Relaxed structures: Im-3m Na(110) on P213 PdGa(110)

8 cells of Na(110) on 3 of PdGa(110), with [001] along [1-11]; the film is strained by +1.2% and +1.2% in the plane and −0.9% along its normal. The learned potential PET-MAD placed the film on the substrate, for up to three pairs of terminations. DFT then relaxed up to 6 Å on each side of the interface, with the rest of the substrate held and the rest of the film rigid, and the same atoms of each slab alone.

The interface (Ga48Na32Pd48), relaxed in r2SCAN+rVV10:
128
Lattice="4.8894 6.9147 0 -9.7789 6.9147 0 0 0 38.4" pbc="T T F"
Ga -3.08 3.571 7.439
Ga 1.809 3.571 7.439
Ga -3.08 10.486 7.439
Pd -5.529 4.178 8.075
Pd -0.64 4.178 8.075
Ga -4.182 6.335 8.071
Ga 0.708 6.335 8.071
Pd -5.529 11.092 8.075
Ga -4.182 13.249 8.071
Pd -6.639 6.857 8.75
Pd -1.75 6.857 8.75
Pd 3.14 6.857 8.75
Pd 0.76 1.762 8.967
Pd -4.129 8.677 8.967
Pd 0.76 8.677 8.967
Ga -1.638 2.327 9.575
Ga -6.527 9.242 9.575
Ga -1.638 9.242 9.575
Pd -3.142 4.474 9.827
Pd 1.747 4.474 9.827
Pd -3.142 11.389 9.827
Ga -5.647 5.168 10.388
Ga -0.758 5.168 10.388
Ga -5.647 12.082 10.388
Ga -8.1 6.951 10.775
Ga -3.211 6.951 10.775
Ga 1.679 6.951 10.775
Pd -0.705 0.719 11.445
Ga 0.773 2.796 11.423
Pd -5.594 7.634 11.445
Pd -0.705 7.634 11.445
Ga -4.116 9.71 11.423
Ga 0.773 9.71 11.423
Pd -1.717 3.437 12.15
Pd -6.606 10.352 12.15
Pd -1.717 10.352 12.15
Pd -4.165 5.189 12.475
Pd 0.725 5.189 12.475
Pd -4.165 12.104 12.475
Ga -6.566 5.829 13.148
Ga -1.677 5.829 13.148
Ga 3.212 5.829 13.148
Pd -8.03 7.899 13.148
Pd -3.141 7.899 13.148
Pd 1.749 7.899 13.148
Ga -0.768 1.729 13.791
Ga -5.657 8.643 13.791
Ga -0.768 8.643 13.791
Ga -3.212 3.457 14.234
Ga 1.677 3.457 14.234
Ga -3.212 10.372 14.234
Pd -5.585 4.202 14.877
Pd -0.696 4.202 14.877
Ga -4.122 6.272 14.877
Ga 0.768 6.272 14.877
Pd -5.585 11.116 14.877
Ga -4.122 13.187 14.877
Pd -6.618 6.91 15.534
Pd -1.739 6.913 15.546
Pd 3.143 6.914 15.543
Pd 0.711 1.742 15.864
Pd -4.172 8.652 15.871
Pd 0.708 8.651 15.873
Ga -1.701 2.376 16.546
Pd -3.156 4.442 16.625
Pd 1.746 4.455 16.614
Ga -6.582 9.289 16.552
Ga -1.688 9.293 16.571
Pd -3.137 11.36 16.607
Ga -5.635 5.147 17.241
Ga -0.756 5.17 17.219
Ga -5.651 12.078 17.209
Ga -8.113 6.887 17.563
Ga -3.221 6.872 17.61
Ga 1.672 6.91 17.63
Pd -0.719 0.714 18.179
Pd -5.588 7.617 18.175
Pd -0.705 7.633 18.197
Ga 0.765 2.871 18.387
Ga -4.129 9.776 18.4
Ga 0.773 9.757 18.467
Pd -1.721 3.427 19.032
Pd -6.593 10.305 19.062
Pd -1.749 10.352 19.099
Pd 0.649 5.234 19.32
Pd -4.235 12.172 19.275
Pd -4.23 5.22 19.371
Ga 3.123 5.736 19.868
Ga -6.658 5.785 19.872
Ga -1.776 5.777 19.89
Pd -8.058 7.909 19.868
Pd -3.154 7.944 19.913
Pd 1.764 7.866 20.023
Ga -0.659 1.593 20.526
Ga -0.719 8.501 20.542
Ga -5.658 8.337 20.578
Na 1.644 3.423 21.616
Na -4.217 10.572 21.614
Na -2.739 3.374 21.764
Na 0.168 6.355 22.233
Na -1.048 10.837 22.174
Na -3.741 6.734 22.349
Na -7.798 6.992 22.512
Na 3.462 6.722 22.692
Na -5.993 8.873 24.878
Na -0.006 1.943 25.117
Na -2.387 8.744 25.107
Na 1.152 8.74 25.094
Na -1.54 5.193 25.222
Na -3.921 12.091 25.318
Na 2.128 5.144 25.39
Na -5.162 5.298 25.37
Na -2.617 3.525 28.223
Na 1.05 3.525 28.223
Na -7.507 6.982 28.223
Na -3.84 6.982 28.223
Na -0.173 6.982 28.223
Na 3.494 6.982 28.223
Na -5.062 10.44 28.223
Na -1.395 10.44 28.223
Na -0.172 1.8 31.153
Na -5.062 5.258 31.153
Na -1.395 5.258 31.153
Na 2.272 5.258 31.153
Na -6.284 8.715 31.153
Na -2.617 8.715 31.153
Na 1.05 8.715 31.153
Na -3.84 12.172 31.153

The strained slab of Im-3m Na(110) alone (Na32), relaxed in r2SCAN+rVV10:
32
Lattice="4.8894 6.9147 0 -9.7789 6.9147 0 0 0 22.4" pbc="T T F"
Na -2.601 3.515 6.734
Na 1.067 3.521 6.738
Na -7.48 6.979 6.743
Na -3.813 6.976 6.746
Na -0.145 6.978 6.738
Na 3.519 6.974 6.744
Na -5.043 10.429 6.74
Na -1.376 10.432 6.74
Na -0.148 1.791 9.697
Na -5.043 5.242 9.698
Na -1.377 5.246 9.694
Na 2.289 5.244 9.699
Na -6.26 8.702 9.701
Na -2.593 8.706 9.701
Na 1.074 8.703 9.698
Na -3.823 12.161 9.697
Na -2.604 3.523 12.647
Na 1.063 3.523 12.647
Na -7.494 6.98 12.647
Na -3.827 6.98 12.647
Na -0.16 6.98 12.647
Na 3.507 6.98 12.647
Na -5.049 10.438 12.647
Na -1.382 10.438 12.647
Na -0.159 1.798 15.577
Na -5.049 5.256 15.577
Na -1.382 5.256 15.577
Na 2.285 5.256 15.577
Na -6.271 8.713 15.577
Na -2.604 8.713 15.577
Na 1.063 8.713 15.577
Na -3.827 12.17 15.577

The interface (Ga48Na32Pd48), relaxed in r2SCAN+rVV10:
128
Lattice="4.8894 6.9147 0 -9.7789 6.9147 0 0 0 38.4" pbc="T T F"
Ga -1.315 1.845 7.516
Ga -6.205 8.759 7.516
Ga -1.315 8.759 7.516
Ga -3.192 3.65 7.778
Ga 1.698 3.65 7.778
Ga -3.192 10.565 7.778
Pd -5.578 4.193 8.45
Pd -0.689 4.193 8.45
Ga -4.187 6.311 8.468
Ga 0.703 6.311 8.468
Pd -5.578 11.108 8.45
Ga -4.187 13.225 8.468
Pd -6.681 6.895 9.096
Pd -1.791 6.895 9.096
Pd 3.098 6.895 9.096
Pd 0.712 1.762 9.397
Pd -4.177 8.677 9.397
Pd 0.712 8.677 9.397
Ga -1.686 2.374 10.192
Pd -3.15 4.474 10.217
Pd 1.739 4.474 10.217
Ga -6.576 9.289 10.192
Ga -1.686 9.289 10.192
Pd -3.15 11.389 10.217
Ga -5.672 5.191 10.798
Ga -0.783 5.191 10.798
Ga -5.672 12.105 10.798
Ga -8.101 6.936 11.206
Ga -3.211 6.936 11.206
Ga 1.678 6.936 11.206
Pd -0.711 0.714 11.877
Ga 0.761 2.801 11.882
Pd -5.601 7.629 11.877
Pd -0.711 7.629 11.877
Ga -4.128 9.716 11.882
Ga 0.761 9.716 11.882
Pd -1.731 3.446 12.618
Pd -6.621 10.361 12.618
Pd -1.731 10.361 12.618
Pd -4.193 5.186 12.858
Pd 0.696 5.186 12.858
Pd -4.193 12.101 12.858
Ga -6.566 5.829 13.602
Ga -1.677 5.829 13.602
Ga 3.212 5.829 13.602
Pd -8.03 7.899 13.602
Pd -3.141 7.899 13.602
Pd 1.749 7.899 13.602
Ga -0.768 1.729 14.245
Ga -5.657 8.643 14.245
Ga -0.768 8.643 14.245
Ga -3.212 3.457 14.688
Ga 1.677 3.457 14.688
Ga -3.212 10.372 14.688
Pd -5.594 4.184 15.327
Pd -0.706 4.186 15.317
Ga -4.127 6.275 15.305
Ga 0.755 6.278 15.302
Pd -5.597 11.092 15.316
Ga -4.135 13.187 15.291
Pd -6.613 6.924 16.005
Pd -1.739 6.935 16.023
Pd 3.151 6.927 16.009
Pd 0.707 1.733 16.331
Pd -4.185 8.645 16.346
Pd 0.703 8.657 16.338
Ga -1.698 2.372 17.009
Pd 1.711 4.441 17.049
Pd -3.178 4.465 17.047
Ga -6.59 9.273 17.034
Ga -1.701 9.283 17.031
Pd -3.188 11.355 17.038
Ga -0.777 5.181 17.643
Ga -5.681 12.066 17.647
Ga -5.667 5.169 17.673
Ga -8.159 6.852 17.976
Ga 1.629 6.89 18.021
Ga -3.253 6.893 18.06
Pd -0.727 0.709 18.715
Pd -5.609 7.604 18.739
Pd -0.696 7.659 18.759
Ga 0.704 2.82 18.887
Ga -4.189 9.726 18.904
Ga 0.727 9.759 18.86
Pd -1.752 3.435 19.397
Pd -1.796 10.378 19.41
Pd -6.655 10.295 19.458
Pd 0.659 5.213 19.718
Pd -4.25 12.147 19.715
Pd -4.222 5.215 19.784
Pd -8.048 7.852 20.226
Ga 3.077 5.732 20.275
Ga -1.749 5.789 20.288
Pd -3.03 7.947 20.335
Pd 1.852 7.939 20.295
Ga -6.662 5.758 20.409
Na -5.7 8.36 21.644
Na -0.325 9.741 21.718
Na 1.566 3.484 21.968
Na -3.577 10.564 21.987
Na -0.213 0.266 22.132
Na -1.884 3.241 22.181
Na 0.39 6.632 22.32
Na -3.622 6.234 22.594
Na -7.261 5.384 24.712
Na -1.565 8.542 25.026
Na -6.211 11.818 24.96
Na 2.206 8.254 25.095
Na 1.029 1.667 25.176
Na -5.072 8.448 25.24
Na -0.291 4.963 25.287
Na -3.871 4.674 25.45
Na -1.437 3.214 28.181
Na 2.23 3.214 28.181
Na -6.327 6.671 28.181
Na -2.66 6.671 28.181
Na 1.007 6.671 28.181
Na 4.674 6.671 28.181
Na -3.882 10.128 28.181
Na -0.215 10.128 28.181
Na 1.008 1.489 31.112
Na -3.882 4.946 31.112
Na -0.215 4.946 31.112
Na 3.452 4.946 31.112
Na -5.104 8.404 31.112
Na -1.437 8.404 31.112
Na 2.23 8.404 31.112
Na -2.66 11.861 31.112

The interface (Ga48Na32Pd48), relaxed in r2SCAN+rVV10:
128
Lattice="4.8894 6.9147 0 -9.7789 6.9147 0 0 0 38.4" pbc="T T F"
Ga -4.102 6.286 7.499
Ga 0.788 6.286 7.499
Ga -4.102 13.201 7.499
Pd -5.523 4.22 7.569
Pd -0.634 4.22 7.569
Pd -5.523 11.134 7.569
Pd -6.585 6.853 8.12
Pd -1.695 6.853 8.12
Pd 3.194 6.853 8.12
Pd 0.72 1.734 8.393
Pd -4.17 8.649 8.393
Pd 0.72 8.649 8.393
Ga -1.718 2.341 8.83
Ga -6.607 9.256 8.83
Ga -1.718 9.256 8.83
Pd -3.146 4.461 9.111
Pd 1.743 4.461 9.111
Pd -3.146 11.376 9.111
Ga -5.694 5.167 9.8
Ga -0.805 5.167 9.8
Ga -5.694 12.082 9.8
Ga -8.092 6.941 10.138
Ga -3.203 6.941 10.138
Ga 1.686 6.941 10.138
Pd -0.718 0.729 10.807
Ga 0.766 2.805 10.753
Pd -5.607 7.644 10.807
Pd -0.718 7.644 10.807
Ga -4.123 9.72 10.753
Ga 0.766 9.72 10.753
Pd -1.733 3.431 11.504
Pd -6.623 10.345 11.504
Pd -1.733 10.345 11.504
Pd -4.156 5.184 11.812
Pd 0.734 5.184 11.812
Pd -4.156 12.099 11.812
Ga -6.566 5.829 12.502
Ga -1.677 5.829 12.502
Ga 3.212 5.829 12.502
Pd -8.03 7.899 12.502
Pd -3.141 7.899 12.502
Pd 1.749 7.899 12.502
Ga -0.768 1.729 13.144
Ga -5.657 8.643 13.144
Ga -0.768 8.643 13.144
Ga -3.212 3.457 13.587
Ga 1.677 3.457 13.587
Ga -3.212 10.372 13.587
Pd -5.585 4.202 14.23
Pd -0.696 4.202 14.23
Ga -4.122 6.272 14.23
Ga 0.768 6.272 14.23
Pd -5.585 11.116 14.23
Ga -4.122 13.187 14.23
Pd -6.638 6.915 14.975
Pd -1.749 6.915 14.975
Pd 3.141 6.915 14.975
Pd 0.707 1.729 15.22
Pd -4.189 8.65 15.227
Pd 0.709 8.64 15.199
Ga -1.681 2.374 15.94
Ga -6.594 9.281 15.945
Ga -1.692 9.292 15.914
Pd 1.742 4.436 15.979
Pd -3.151 4.454 15.951
Pd -3.147 11.375 15.965
Ga -5.646 5.186 16.582
Ga -0.762 5.156 16.588
Ga -5.649 12.082 16.582
Ga -8.11 6.917 17.016
Ga -3.227 6.913 17.017
Ga 1.666 6.897 17.015
Pd -0.695 0.727 17.621
Pd -0.681 7.643 17.588
Pd -5.581 7.653 17.636
Ga 0.735 9.758 17.635
Ga -4.154 9.776 17.667
Ga 0.796 2.809 17.77
Pd -1.795 3.478 18.413
Pd -1.748 10.418 18.416
Pd -6.622 10.344 18.482
Pd -4.236 5.223 18.703
Pd 0.635 5.167 18.697
Pd -4.264 12.141 18.71
Ga 3.05 5.807 19.235
Ga -6.611 5.838 19.313
Ga -1.74 5.942 19.252
Pd -8.043 7.88 19.398
Pd 1.738 7.943 19.386
Pd -3.165 8.024 19.377
Ga -0.74 8.575 19.913
Ga -0.673 1.642 19.976
Ga -5.634 8.52 20.024
Ga -3.692 3.408 20.377
Ga -3.524 10.405 20.387
Ga -1.171 4.091 20.959
Na 1.767 3.334 21.169
Na 0.489 6.46 21.634
Na -5.06 12.785 21.625
Na -3.559 6.212 21.686
Na -7.093 6.882 22.218
Na -1.175 10.216 22.341
Na -2.288 1.819 22.481
Na -4.718 9.434 22.812
Na -1.004 4.614 24.311
Na 2.658 4.759 24.933
Na 0.146 1.204 25.072
Na -4.549 4.713 25.18
Na -2.315 7.979 25.179
Na -3.367 11.627 25.182
Na 1.198 8.059 25.41
Na -6.058 8.025 25.474
Na -2.298 2.903 28.185
Na 1.369 2.903 28.185
Na -7.187 6.361 28.185
Na -3.52 6.361 28.185
Na 0.147 6.361 28.185
Na 3.814 6.361 28.185
Na -4.742 9.818 28.185
Na -1.075 9.818 28.185
Na 0.147 1.179 31.116
Na -4.742 4.636 31.116
Na -1.075 4.636 31.116
Na 2.592 4.636 31.116
Na -5.965 8.093 31.116
Na -2.297 8.093 31.116
Na 1.37 8.093 31.116
Na -3.52 11.551 31.116
